Relaxed surfaces of GaIn3O6 (Ia-3)

Miller indices refer to the conventional cell with roughly a = 9.9 Å. A slab's termination, or an adsorbate's site, needn't be the most stable one. Unless it was free, the lattice is the bulk crystal's, which may come from another functional.

A (111) slab (16 Ga, 48 In and 96 O atoms), relaxed in r2SCAN:
160
Lattice="14.0502 0 0 7.0251 12.1679 0 0 0 24.9563" pbc="T T F"
O 14.062 1.815 7.171
O 8.591 11.25 7.171
O 19.498 11.271 7.171
O 3.555 1.842 7.466
O 10.677 2.158 7.466
O 6.843 8.168 7.466
O 6.788 2.015 7.584
O 8.912 4.871 7.584
O 5.376 5.282 7.584
O 11.931 4.929 7.739
O 17.866 7.868 7.739
O 12.354 11.539 7.739
In 8.752 2.783 7.934
In 5.059 3.197 7.934
In 7.264 6.188 7.934
Ga 0 0 7.956
In 10.867 0.136 8.069
In 1.71 2.689 8.069
In 8.499 9.343 8.069
Ga 6.895 0.216 8.328
In 12.515 2.875 8.251
Ga 10.416 5.863 8.328
Ga 3.765 6.089 8.328
In 19.353 9.4 8.251
In 10.283 12.06 8.251
In 13.645 5.91 8.46
In 16.16 8.862 8.46
In 12.345 9.564 8.46
O 8.768 0.594 8.612
O 3.156 4.277 8.612
O 15.522 6.802 8.551
O 9.151 7.296 8.612
O 12.18 7.492 8.551
O 14.448 10.041 8.551
O 14.321 3.924 9.04
O 10.288 9.972 9.04
O 17.542 10.44 9.04
O 1.543 0.884 9.2
O 12.514 0.894 9.2
O 7.019 10.39 9.2
O 5.495 3.154 10.024
O 8.571 3.181 10.024
O 7.01 5.832 10.024
O 6.708 0.132 10.247
O 10.582 5.744 10.247
O 3.785 6.292 10.247
O 12.189 3.377 10.525
O 19.081 8.867 10.525
O 10.881 12.091 10.525
O 13.679 6.016 10.61
O 16.051 8.838 10.61
O 12.421 9.481 10.61
In 8.537 1.156 10.837
In 3.758 4.197 10.837
In 8.78 6.815 10.837
In 15.729 6.759 10.82
In 12.039 7.334 10.82
In 14.382 10.242 10.82
Ga 13.99 4.02 11.043
Ga 7.025 4.056 11.042
Ga 17.623 10.106 11.043
Ga 10.537 10.209 11.043
In 2.005 0.852 11.235
In 12.31 1.311 11.235
In 6.76 10.006 11.235
In 5.24 1.315 11.281
In 10.291 3.88 11.281
In 5.544 6.972 11.281
O 14.349 2.108 11.532
O 15.854 4.727 11.523
O 10.217 8.242 11.523
O 8.701 10.856 11.532
O 16.079 11.366 11.523
O 19.101 11.372 11.532
O 10.232 1.803 11.909
O 3.471 2.405 11.909
O 7.373 7.959 11.909
O 7.029 2.288 12.044
O 5.492 4.936 12.044
O 8.554 4.943 12.044
O 12.521 7.225 12.913
O 15.583 7.231 12.913
O 14.046 9.88 12.913
O 13.703 4.208 13.048
O 17.604 9.763 13.048
O 10.844 10.365 13.048
O 1.975 0.795 13.424
O 4.996 0.801 13.434
O 12.374 1.312 13.424
O 10.858 3.926 13.434
O 5.221 7.441 13.434
O 6.727 10.06 13.424
In 14.315 2.162 13.721
In 15.531 5.196 13.675
In 10.784 8.288 13.675
In 8.765 10.857 13.721
In 15.835 10.852 13.675
In 19.07 11.316 13.721
Ga 10.539 1.958 13.913
Ga 3.452 2.062 13.913
Ga 7.085 8.147 13.913
Ga 14.05 8.112 13.914
In 6.693 1.926 14.136
In 9.036 4.834 14.136
In 5.346 5.409 14.136
In 12.295 5.353 14.119
In 17.317 7.971 14.119
In 12.539 11.012 14.119
O 8.655 2.687 14.346
O 5.024 3.329 14.346
O 7.396 6.152 14.346
O 10.195 0.076 14.432
O 1.994 3.301 14.432
O 8.887 8.791 14.432
O 17.29 5.876 14.709
O 10.494 6.424 14.709
O 14.367 12.036 14.709
O 14.066 6.336 14.932
O 12.504 8.987 14.932
O 15.581 9.013 14.932
O 14.056 1.778 15.756
O 8.562 11.274 15.756
O 19.533 11.284 15.756
O 3.534 1.728 15.916
O 10.787 2.196 15.916
O 6.755 8.244 15.916
O 11.924 4.872 16.345
O 17.919 7.891 16.345
O 12.307 11.573 16.345
O 6.627 2.126 16.406
O 8.895 4.676 16.406
O 5.553 5.365 16.406
In 8.73 2.604 16.496
In 4.915 3.305 16.496
In 7.43 6.258 16.496
Ga 17.311 6.079 16.628
Ga 10.66 6.304 16.628
Ga 14.18 11.952 16.628
In 10.792 0.108 16.705
In 1.722 2.768 16.705
In 8.561 9.292 16.705
In 12.576 2.825 16.887
In 19.366 9.479 16.887
In 10.209 12.032 16.887
Ga 0 0 17
In 13.811 5.98 17.023
In 16.016 8.971 17.023
In 12.323 9.385 17.023
O 8.722 0.629 17.218
O 3.209 4.3 17.218
O 9.145 7.239 17.218
O 15.699 6.886 17.372
O 12.164 7.297 17.372
O 14.288 10.153 17.372
O 14.233 4 17.49
O 10.398 10.01 17.49
O 17.52 10.326 17.49
O 1.578 0.897 17.785
O 12.484 0.918 17.785
O 7.013 10.353 17.785

A (332) slab (20 Ga, 60 In and 120 O atoms), relaxed in r2SCAN with the first 80 atoms held:
200
Lattice="14.0502 0 0 0 16.4754 0 0 0 25.5117" pbc="T T F"
Ga 0 2.247 10.689
Ga 7.025 2.247 10.689
In 3.257 2.138 10.92
O 0.326 6.239 10.862
O 10.863 14.55 10.897
In 1.5 15.836 10.987
O 8.867 3.014 11.083
O 12.38 11.939 11.406
In 9.037 15.617 11.45
In 5.269 16.054 11.373
In 12.294 16.054 11.373
O 7.322 0.403 11.496
O 1.516 3.317 11.521
O 12.505 3.267 11.53
O 6.996 8.305 11.508
O 1.967 11.432 11.496
O 5.029 11.408 11.452
In 0.256 12.84 11.516
O 3.809 8.788 11.565
O 10.567 8.232 11.664
Ga 3.513 12.731 11.748
Ga 10.538 12.731 11.748
O 10.509 0.754 11.832
O 3.216 0.199 11.93
O 0.029 0.681 11.987
O 5.509 5.67 11.974
O 8.57 5.719 11.966
O 13.753 8.583 11.999
In 12.038 9.845 12.046
In 6.769 12.622 11.979
O 5.058 14.03 12
O 1.996 14.054 12.043
In 1.756 9.408 12.123
In 8.781 9.408 12.123
O 8.696 13.523 12.089
O 12.208 5.972 12.413
In 5.525 9.626 12.509
O 6.699 2.747 12.633
In 3.768 6.849 12.575
O 10.212 10.912 12.599
Ga 0 6.74 12.807
Ga 7.025 6.74 12.807
O 3.838 2.567 13.015
In 10.282 6.631 13.038
O 7.351 10.732 12.981
In 8.525 3.854 13.105
O 1.842 7.508 13.201
In 5.269 4.072 13.491
In 12.294 4.072 13.491
O 5.355 16.432 13.524
In 7.281 0.858 13.634
In 2.012 3.635 13.568
O 0.297 4.897 13.614
O 5.48 7.761 13.648
O 8.541 7.81 13.64
O 14.021 12.799 13.627
O 8.992 15.926 13.614
O 12.054 15.901 13.57
O 10.834 13.281 13.684
O 3.542 12.726 13.782
Ga 3.513 0.749 13.866
Ga 10.538 0.749 13.866
O 10.241 4.692 14.048
O 3.484 5.248 13.95
In 13.794 0.64 14.097
O 12.083 2.047 14.118
O 7.054 5.174 14.105
O 1.545 10.212 14.084
O 12.534 10.163 14.092
O 6.728 13.076 14.118
O 1.67 1.541 14.208
O 9.021 2.072 14.162
In 1.756 13.901 14.241
In 8.781 13.901 14.241
In 5.013 14.338 14.164
O 5.183 10.466 14.531
In 12.55 14.12 14.627
In 10.794 11.342 14.694
O 3.187 15.406 14.717
O 13.724 7.241 14.751
O 12.08 4.064 6.868
O 14.038 1.584 7.051
O 4.978 2.469 7.255
O 7.029 15.872 7.288
In 14.014 3.591 7.352
O 10.592 15.849 7.524
O 3.502 16.327 7.536
O 1.969 4.284 7.609
O 13.752 15.557 7.624
Ga 10.532 3.752 7.742
O 8.753 4.316 7.717
O 5.145 5.049 7.719
O 5.409 13.229 7.736
O 8.56 13.172 7.738
In 12.26 0.582 7.777
In 6.76 3.622 7.79
Ga 3.766 3.796 7.761
In 1.477 0.244 7.85
In 8.779 0.365 8.001
In 5.471 0.624 8.165
O 10.435 1.926 8.254
O 12.223 13.342 8.256
Ga 7.002 14.22 8.36
In 3.811 14.403 8.449
O 6.814 10.225 8.564
In 10.255 14.103 8.69
Ga 13.924 14.115 8.74
O 7.377 1.776 8.759
O 3.772 9.997 8.824
In 8.44 11.474 8.964
O 1.773 14.839 9.037
In 5.277 11.574 9.142
O 8.959 7.021 9.278
O 5.395 7.556 9.259
In 12.204 11.601 9.299
O 0.339 12.234 9.254
O 13.965 3.854 9.428
O 11.992 7.021 9.392
In 7.302 8.379 9.381
In 2.097 11.093 9.39
O 5.446 15.34 9.418
O 8.574 15.291 9.435
O 10.772 4.351 9.572
O 3.61 3.863 9.702
Ga 3.751 8.349 9.715
O 12.116 9.599 9.744
O 3.475 12.714 9.729
O 12.581 1.146 9.838
O 1.52 1.246 9.783
In 5.111 5.535 9.831
Ga 10.462 8.116 9.758
O 1.487 9.052 9.847
O 6.764 4.175 9.878
In 1.756 4.907 9.933
In 8.739 5.004 9.913
In 13.702 8.114 9.908
O 9.149 9.563 9.854
O 10.204 12.186 9.871
O 6.981 12.727 9.89
O 5.189 1.533 10.299
O 3.167 6.53 10.293
In 12.522 5.178 10.379
In 10.789 2.328 10.456
O 13.706 14.673 10.597
Ga 0.033 11.155 14.967
Ga 6.994 11.194 15.021
O 0.294 15.254 15.087
In 3.288 11.108 15.235
O 10.886 6.959 15.256
In 1.522 8.365 15.334
O 8.895 11.975 15.352
In 5.305 8.54 15.643
In 12.315 8.6 15.557
O 7.029 0.874 15.727
In 0.364 5.373 15.699
In 8.965 8.177 15.704
O 3.796 1.337 15.78
O 4.9 4.004 15.775
O 12.576 4.435 15.757
O 7.247 9.31 15.829
O 1.409 12.346 15.775
O 10.564 0.811 15.903
O 1.868 3.834 15.861
Ga 10.257 5.237 15.888
Ga 3.622 5.462 15.853
O 10.508 9.585 15.934
O 12.479 12.28 15.853
O 3.335 9.099 15.967
O 8.586 14.731 16.143
In 11.939 2.441 16.216
In 6.786 5.237 16.232
O 14.033 9.639 16.242
O 5.509 14.809 16.175
In 1.756 1.842 16.323
O 2.066 6.446 16.252
O 13.663 1.226 16.37
In 8.753 2.004 16.445
O 8.673 6.173 16.447
O 5.122 6.548 16.394
In 5.581 2.143 16.656
O 12.238 15.187 16.748
O 10.248 3.576 16.761
O 6.697 11.835 16.825
Ga 0.07 15.766 16.929
In 3.831 15.957 16.928
O 7.249 3.382 17.029
O 3.704 11.864 17.193
In 10.143 15.643 17.187
In 8.396 12.952 17.288
Ga 6.983 15.87 17.253
O 1.732 0.046 17.378
In 2.071 13.082 17.625
In 5.299 13.204 17.593
In 12.335 13.279 17.663
O 8.595 0.364 17.885
O 5.478 0.473 17.906
O 0.218 14.03 18.002
O 10.341 13.567 18.06
O 3.55 14.351 18.24
O 7.019 14.232 18.334

A (332) slab (20 Ga, 60 In and 120 O atoms), relaxed in r2SCAN with the first 81 atoms held:
200
Lattice="14.0502 0 0 0 16.4754 0 0 0 25.9458" pbc="T T F"
O 5.355 16.432 10.847
In 2.012 3.635 10.891
O 0.297 4.897 10.937
O 14.021 12.799 10.949
O 8.992 15.926 10.937
O 12.054 15.901 10.893
In 7.281 0.858 10.957
O 5.48 7.761 10.971
O 8.541 7.81 10.962
O 10.834 13.281 11.006
O 3.542 12.726 11.104
Ga 3.513 0.749 11.189
Ga 10.538 0.749 11.189
O 3.484 5.248 11.273
In 13.794 0.64 11.42
O 12.083 2.047 11.441
O 10.241 4.692 11.371
O 7.054 5.174 11.428
O 1.545 10.212 11.406
O 12.534 10.163 11.415
O 6.728 13.076 11.44
O 1.67 1.541 11.53
O 9.021 2.072 11.484
In 5.013 14.338 11.487
In 1.756 13.901 11.564
In 8.781 13.901 11.564
O 5.183 10.466 11.854
In 12.55 14.12 11.95
In 10.794 11.342 12.016
O 3.187 15.406 12.04
O 13.724 7.241 12.074
Ga 0 11.233 12.248
Ga 7.025 11.233 12.248
O 0.326 15.226 12.421
O 10.863 7.061 12.456
In 1.5 8.347 12.546
In 3.257 11.124 12.479
O 8.867 12.001 12.642
In 5.269 8.565 12.931
In 12.294 8.565 12.931
O 5.029 3.919 13.011
O 12.38 4.45 12.965
In 9.037 8.129 13.009
O 6.996 0.817 13.067
O 3.809 1.299 13.124
O 1.967 3.944 13.055
In 0.256 5.351 13.075
O 7.322 9.39 13.055
O 1.516 12.303 13.08
O 12.505 12.254 13.089
O 10.567 0.743 13.222
Ga 3.513 5.242 13.307
Ga 10.538 5.242 13.307
O 10.509 9.741 13.391
In 6.769 5.133 13.538
O 3.216 9.185 13.489
O 0.029 9.668 13.546
O 5.509 14.656 13.533
O 8.57 14.706 13.524
O 13.753 1.094 13.558
In 12.038 2.356 13.605
O 8.696 6.035 13.648
O 5.058 6.541 13.559
O 1.996 6.565 13.602
In 1.756 1.919 13.682
In 8.781 1.919 13.682
O 12.208 14.959 13.972
In 5.525 2.138 14.068
In 3.768 15.836 14.134
O 10.212 3.424 14.158
O 6.699 11.734 14.192
Ga 0 15.726 14.366
Ga 7.025 15.726 14.366
O 7.351 3.244 14.54
O 3.838 11.554 14.574
In 10.282 15.617 14.597
In 8.525 12.84 14.664
O 1.842 0.019 14.76
In 5.269 13.058 15.05
In 12.294 13.058 15.05
O 5.355 8.943 15.083
O 1.565 1.072 7.197
O 12.512 1.123 7.245
O 5.3 1.566 7.718
In 10.886 2.276 7.972
O 8.818 2.748 8.018
O 13.838 14.562 7.987
Ga 7.123 2.016 8.204
Ga 14.034 2.048 8.189
In 3.147 2.048 8.278
O 10.837 14.344 8.287
In 1.473 15.778 8.323
O 12.417 11.766 8.613
In 12.313 15.897 8.609
O 7.379 0.157 8.659
O 1.89 11.384 8.68
In 5.236 16.136 8.727
O 1.455 3.166 8.825
O 12.534 3.23 8.792
O 7.018 8.382 8.795
O 4.927 11.496 8.808
In 0.237 12.706 8.821
In 9.139 15.464 8.849
O 3.658 8.768 9.034
O 10.555 8.435 9.07
O 10.492 0.617 9.165
O 13.825 8.571 9.177
Ga 3.391 12.48 9.208
Ga 10.821 12.691 9.175
O 2.125 13.944 9.249
O 5.147 14.137 9.181
O 3.217 0.14 9.283
O 5.449 5.695 9.255
O 8.578 5.739 9.261
In 12.104 9.764 9.345
O 8.484 13.514 9.295
O 0.035 0.515 9.366
In 1.708 9.388 9.411
In 6.638 12.579 9.361
In 8.734 9.365 9.527
In 5.493 9.574 9.719
O 12.273 6.1 9.814
O 10.184 11.017 9.818
O 6.792 2.708 9.932
Ga 7.03 6.74 9.897
In 3.826 6.874 9.958
In 10.286 6.657 10.249
Ga 13.926 6.844 10.232
O 3.872 2.56 10.313
O 7.315 10.755 10.302
In 8.543 3.969 10.377
O 1.764 7.415 10.452
In 12.314 4.142 10.725
In 5.279 4.152 10.742
In 2.013 12.545 15.146
O 0.314 13.818 15.14
O 5.49 0.276 15.219
O 8.537 0.311 15.211
O 0.013 5.266 15.161
O 11.982 8.425 15.219
In 7.277 9.836 15.223
O 3.545 5.212 15.314
O 10.796 5.778 15.27
O 8.937 8.367 15.319
Ga 3.455 9.542 15.303
O 3.451 14.209 15.42
Ga 10.531 9.691 15.538
O 1.54 2.669 15.623
O 12.502 2.68 15.619
O 9.039 11.055 15.638
O 10.256 13.663 15.565
In 4.924 6.842 15.675
O 12.121 11.053 15.683
O 7.061 14.164 15.681
O 6.678 5.777 15.772
In 8.77 6.304 15.775
In 13.801 9.614 15.763
In 1.738 6.384 15.913
O 1.841 10.428 15.883
In 12.608 6.517 16.117
O 5.291 3.074 16.185
O 3.245 7.916 16.259
O 13.733 16.191 16.276
Ga 7.16 3.526 16.426
In 10.793 3.842 16.366
O 0.24 7.737 16.487
In 3.179 3.591 16.632
Ga 0 3.764 16.675
O 8.735 4.459 16.826
O 10.886 15.959 16.77
In 1.516 0.894 16.883
In 12.331 1.13 17.051
In 5.291 1.037 17.217
O 4.91 12.973 17.221
In 0.36 14.365 17.218
In 8.985 0.661 17.282
O 1.581 4.76 17.33
O 12.492 4.79 17.315
O 6.975 10.038 17.32
O 12.513 13.509 17.324
Ga 3.534 14.39 17.341
O 2 12.915 17.36
Ga 10.354 14.245 17.421
O 7.252 1.86 17.452
O 10.486 2.065 17.507
O 10.486 9.9 17.543
O 3.369 1.71 17.564
O 14.035 2.112 17.782
In 8.764 11.139 17.814
In 11.967 11.439 17.798
In 6.784 14.23 17.803
O 2.056 15.482 17.778
O 13.89 10.587 17.857
O 5.082 15.496 17.907
In 1.872 10.901 17.985
O 8.684 15.148 17.989
In 5.485 11.193 18.197
O 10.232 12.617 18.312
O 3.688 10.442 18.702
O 7.195 12.363 18.69

A (210) slab (20 Ga, 60 In and 120 O atoms), relaxed in r2SCAN:
200
Lattice="9.935 0 0 0 22.2154 0 0 0 26.5591" pbc="T T F"
O 6.215 3.514 7.228
O 8.688 14.622 7.228
O 1.572 9.316 7.621
O 3.396 20.424 7.621
In 0.419 7.677 7.964
In 4.548 18.785 7.964
In 7.303 2.028 8.096
In 7.6 13.136 8.096
O 6.059 0.266 8.175
O 8.843 11.373 8.175
O 8.909 6.109 8.286
O 5.993 17.217 8.286
O 1.662 6.074 8.428
O 3.305 17.181 8.428
O 8.627 0.509 8.619
O 6.276 11.617 8.619
In 5.349 4.254 8.864
In 9.554 15.361 8.864
In 0.313 4.563 9.004
In 4.654 15.671 9.004
Ga 2.52 9.655 9.106
Ga 7.563 10.227 9.092
Ga 2.448 20.763 9.106
Ga 7.339 21.335 9.092
O 8.952 8.696 9.167
O 5.95 19.803 9.167
O 1.553 2.818 9.264
O 3.415 13.926 9.264
O 8.681 3.238 9.506
O 3.442 8.12 9.498
O 6.363 8.828 9.501
O 6.222 14.346 9.506
O 1.526 19.228 9.498
O 8.54 19.935 9.501
In 7.548 7.073 9.578
In 7.355 18.181 9.578
In 4.976 0.791 9.847
In 9.926 11.899 9.847
In 0.073 1.441 9.906
O 6.186 2.57 9.937
In 4.895 12.548 9.906
O 8.716 13.677 9.937
O 3.751 4.549 10.146
O 3.79 10.728 10.055
O 1.216 15.657 10.146
O 1.177 21.836 10.055
O 6.256 5.579 10.176
O 8.647 16.687 10.176
In 2.561 6.431 10.297
In 2.406 17.538 10.297
O 1.231 10.233 10.446
O 3.737 21.341 10.446
O 8.411 10.716 10.798
O 6.491 21.823 10.798
In 4.759 8.821 10.931
In 0.209 19.928 10.931
Ga 2.448 3.274 10.953
O 1.218 4.87 10.99
Ga 2.519 14.382 10.953
O 3.749 15.978 10.99
Ga 7.584 3.109 11.129
Ga 7.319 14.217 11.129
O 3.771 1.783 11.213
In 9.615 8.94 11.227
O 1.197 12.891 11.213
In 5.287 20.048 11.227
O 8.454 1.485 11.633
O 8.347 7.186 11.574
O 6.449 12.593 11.633
O 6.556 18.293 11.574
O 1.231 7.62 11.74
O 3.737 18.727 11.74
O 1.22 1.92 11.81
O 3.747 13.027 11.81
In 2.439 0.147 11.886
In 4.99 5.219 11.91
In 2.528 11.255 11.886
In 9.913 16.327 11.91
O 3.807 6.952 11.983
O 1.161 18.06 11.983
O 8.813 4.081 12.35
In 0.029 5.916 12.38
O 6.185 9.131 12.449
O 6.089 15.189 12.35
In 4.938 17.024 12.38
O 8.718 20.239 12.449
O 6.217 3.505 12.533
O 8.685 14.612 12.533
O 3.413 9.509 12.631
In 7.41 10.95 12.599
O 1.554 20.617 12.631
In 7.492 22.057 12.599
O 3.405 3.931 12.789
O 1.563 15.039 12.789
O 8.735 9.317 13.189
O 6.167 20.425 13.189
In 4.613 2.222 13.28
In 9.687 2.222 13.28
Ga 2.484 7.775 13.28
Ga 7.451 7.775 13.28
In 0.355 13.329 13.28
In 5.215 13.329 13.28
Ga 2.484 18.883 13.28
Ga 7.451 18.883 13.28
O 6.167 6.234 13.37
O 8.735 17.341 13.37
O 3.405 0.512 13.77
O 1.563 11.619 13.77
O 1.554 6.042 13.928
O 3.413 17.149 13.928
O 6.217 0.939 14.026
In 7.492 4.601 13.96
O 8.685 12.046 14.026
In 7.41 15.709 13.96
O 8.718 6.42 14.11
O 6.185 17.527 14.11
O 8.813 0.362 14.209
In 4.938 9.635 14.179
O 6.089 11.47 14.209
In 0.029 20.742 14.179
O 1.161 8.599 14.576
In 9.913 10.332 14.649
O 3.807 19.706 14.576
In 4.99 21.44 14.649
O 1.22 2.523 14.749
In 2.439 4.296 14.673
O 3.747 13.631 14.749
In 2.528 15.403 14.673
O 3.737 7.931 14.82
O 1.231 19.039 14.82
O 8.454 2.958 14.926
O 6.449 14.066 14.926
O 6.556 8.365 14.985
O 8.347 19.473 14.985
O 3.771 2.66 15.346
In 5.287 6.611 15.332
O 1.197 13.768 15.346
In 9.615 17.718 15.332
Ga 7.584 1.334 15.43
Ga 7.319 12.442 15.43
Ga 2.448 1.169 15.606
In 0.209 6.73 15.628
O 3.749 10.681 15.569
Ga 2.519 12.277 15.606
In 4.759 17.838 15.628
O 1.218 21.789 15.569
O 6.491 4.835 15.761
O 8.411 15.943 15.761
O 3.737 5.318 16.113
O 1.231 16.425 16.113
In 2.406 9.12 16.262
In 2.561 20.228 16.262
O 8.647 9.972 16.383
O 1.216 11.001 16.413
O 6.256 21.079 16.383
O 3.751 22.109 16.413
O 1.177 4.822 16.504
O 3.79 15.93 16.504
O 6.186 1.874 16.622
O 8.716 12.981 16.622
In 0.073 3.002 16.653
In 4.976 3.652 16.712
In 4.895 14.11 16.653
In 9.926 14.76 16.712
In 7.355 8.478 16.981
In 7.548 19.585 16.981
O 8.681 1.205 17.053
O 8.54 6.723 17.058
O 1.526 7.43 17.061
O 6.222 12.312 17.053
O 6.363 17.831 17.058
O 3.442 18.538 17.061
O 1.553 1.625 17.295
O 3.415 12.733 17.295
O 5.95 6.855 17.392
O 8.952 17.963 17.392
Ga 7.339 5.324 17.467
Ga 2.448 5.896 17.454
Ga 7.563 16.431 17.467
Ga 2.52 17.003 17.454
In 4.654 10.988 17.555
In 0.313 22.096 17.555
In 5.349 0.19 17.695
In 9.554 11.297 17.695
O 8.627 3.934 17.941
O 6.276 15.041 17.941
O 3.305 9.477 18.131
O 1.662 20.585 18.131
O 5.993 9.441 18.273
O 8.909 20.549 18.273
O 6.059 4.177 18.384
O 8.843 15.285 18.384
In 7.303 2.415 18.463
In 7.6 13.523 18.463
In 4.548 7.874 18.596
In 0.419 18.982 18.596
O 3.396 6.234 18.938
O 1.572 17.342 18.938
O 6.215 0.929 19.331
O 8.688 12.037 19.331

A (110) slab (8 Ga, 24 In and 48 O atoms), relaxed in r2SCAN with the first 33 atoms held:
80
Lattice="8.604 0 0 -2.868 8.1119 0 0 0 27.2156" pbc="T T F"
In 7.379 1.309 10.938
In 1.643 5.365 10.938
O 6.648 3.369 11.024
O 4.776 7.319 11.149
O 3.78 4.832 11.178
In -1.643 7.246 11.194
In 4.093 0.148 12.439
O 3.436 2.233 12.398
O 0.912 3.967 12.369
Ga 1.434 2.028 12.695
O 6.304 5.725 12.666
Ga 4.302 6.084 12.695
O 2.3 6.443 12.724
O 1.955 0.089 13.021
O -0.568 1.823 12.992
In -1.225 3.908 12.951
O 3.828 4.849 14.24
In 1.643 4.922 14.195
O 4.823 7.336 14.211
O 4.823 0.687 14.365
O 1.908 2.749 14.537
In 4.093 2.746 14.451
In -1.643 6.802 14.451
In 6.961 1.162 14.707
O 6.164 3.197 14.662
O -0.428 4.965 14.691
O 1.908 6.156 15.911
O -0.568 7.957 15.882
In 4.093 6.232 15.951
Ga 4.302 0 16.207
O -0.428 2.288 16.178
Ga -1.434 4.056 16.207
O 6.164 5.824 16.236
O 5.549 1.472 6.548
O 0.84 0.832 7.269
In 7.324 0.833 7.255
O -0.921 4.85 7.337
In 4.218 2.715 7.381
O 2.343 3.605 7.354
O 4.828 6.903 7.543
In -1.613 6.869 7.562
In 1.157 5.284 7.721
O 0.47 7.285 7.736
In 1.279 2.214 8.817
O 5.177 3.931 8.801
O 7.587 2.137 8.889
O 3.406 1.683 9.1
Ga -1.428 4.078 9.105
O 2.444 6.408 9.178
Ga 1.281 8.009 9.291
In 4.505 5.957 9.408
O 0.588 4.187 9.504
O -1.915 5.991 9.542
O 5.289 0.845 10.699
In 4.531 2.906 10.665
O 0.992 1.323 10.798
O 0.405 7.153 10.765
In 1.646 1.854 16.398
O 3.84 1.949 16.547
O 6.316 0.158 16.569
O -0.43 4.913 17.742
In -1.258 6.925 17.73
O 6.178 3.097 17.784
O 3.806 5.294 17.805
In 1.629 5.373 17.985
O 0.873 7.444 17.991
O 0.856 0.758 18.148
In 7.366 1.318 18.078
O 1.976 3.266 18.101
In 4.115 3.132 18.371
Ga 1.425 2.039 19.422
O 6.254 6.283 19.419
In 6.906 4.248 19.462
Ga 4.292 6.042 19.528
O 3.817 8.041 19.505
O 3.234 1.539 19.83
O -0.308 2.628 19.788
In 1.746 8.004 19.786
O 2.297 5.977 19.982
O 4.835 4.21 20.062
